Relaxed structures: InAs/Al0.875Ga0.125As0.3125Sb0.6875 on GaSb(001)

Each layer is strained to the substrate's lattice, and an alloy is one quasirandom cell.

A superlattice of the two layers (Al22As33Ga2In24Sb15), relaxed in r2SCAN:
96
Lattice="8.6394 0 0 0 8.6394 0 0 0 35.8756" pbc="T T T"
In 4.29 4.303 0.649
In 4.312 0.016 0.684
In 0.026 4.231 0.722
In 0.004 0.085 0.76
As 2.179 0.019 2.249
As 6.458 0.02 2.235
As 2.178 4.296 2.242
As 6.459 4.298 2.189
In 2.162 6.477 3.747
In 6.477 6.469 3.726
In 2.182 2.159 3.789
In 6.456 2.169 3.767
As 4.324 2.162 5.318
As 8.633 2.162 5.275
As 4.325 6.475 5.271
As 8.634 6.475 5.263
In 4.32 4.329 6.819
In 8.638 4.322 6.803
In 4.322 8.628 6.814
In 8.637 8.636 6.798
As 2.156 4.322 8.334
As 6.483 4.322 8.333
As 2.156 8.636 8.333
As 6.483 8.636 8.332
In 2.159 2.161 9.861
In 6.48 2.159 9.855
In 2.159 6.477 9.865
In 6.481 6.479 9.858
As 4.325 2.162 11.386
As 8.635 2.162 11.385
As 4.325 6.475 11.386
As 8.634 6.475 11.383
In 4.335 4.32 12.921
In 8.626 4.322 12.915
In 4.323 8.638 12.907
In 8.636 8.636 12.901
As 2.156 4.323 14.416
As 2.156 8.634 14.414
As 6.484 8.635 14.434
As 6.485 4.323 14.479
In 2.146 2.159 15.924
In 2.16 6.478 15.942
In 6.493 2.135 15.982
In 6.483 6.503 15.998
As 0.031 2.143 17.523
As 4.289 2.14 17.466
As 0.032 6.498 17.527
As 4.292 6.497 17.515
Al 4.297 4.294 18.738
Al 4.216 0.026 18.818
Al 0.025 4.321 18.787
Al 0.113 0.001 18.864
As 2.189 0.022 20.289
Sb 6.462 0.019 20.261
Sb 2.184 4.305 20.338
Sb 6.458 4.295 20.271
Al 2.273 6.605 21.722
Al 2.178 2.043 21.798
Al 6.47 2.149 21.842
Al 6.363 6.483 21.758
As 0 2.109 23.15
Sb 8.637 6.511 23.149
As 4.326 2.126 23.166
As 4.323 6.519 23.171
Al 0.008 4.206 24.508
Ga 4.313 4.317 24.484
Al 4.412 0.01 24.552
Al 8.537 0.094 24.626
Sb 2.172 0.014 26.028
As 6.459 0.023 26.017
Sb 2.171 4.31 26.037
Sb 6.47 4.307 26.042
Al 6.463 2.033 27.499
Ga 2.161 6.491 27.544
Al 6.48 6.616 27.472
Al 2.177 2.154 27.579
Sb 4.333 2.116 29.084
Sb 8.629 2.122 29.087
Sb -0.001 6.525 29.071
Sb 4.323 6.525 29.07
Al 4.343 4.31 30.557
Al 8.619 4.328 30.584
Al 4.212 0.013 30.691
Al 0.115 8.637 30.711
Sb 6.468 0.012 32.136
Sb 2.178 4.309 32.096
Sb 6.463 4.303 32.147
As 2.18 0.021 32.15
Al 2.267 6.576 33.539
Al 2.164 2.076 33.617
Al 6.355 6.486 33.647
Al 6.481 2.146 33.719
As 0.027 2.14 34.978
As 4.297 2.142 34.97
Sb 0.02 6.495 34.98
As 4.282 6.498 34.997
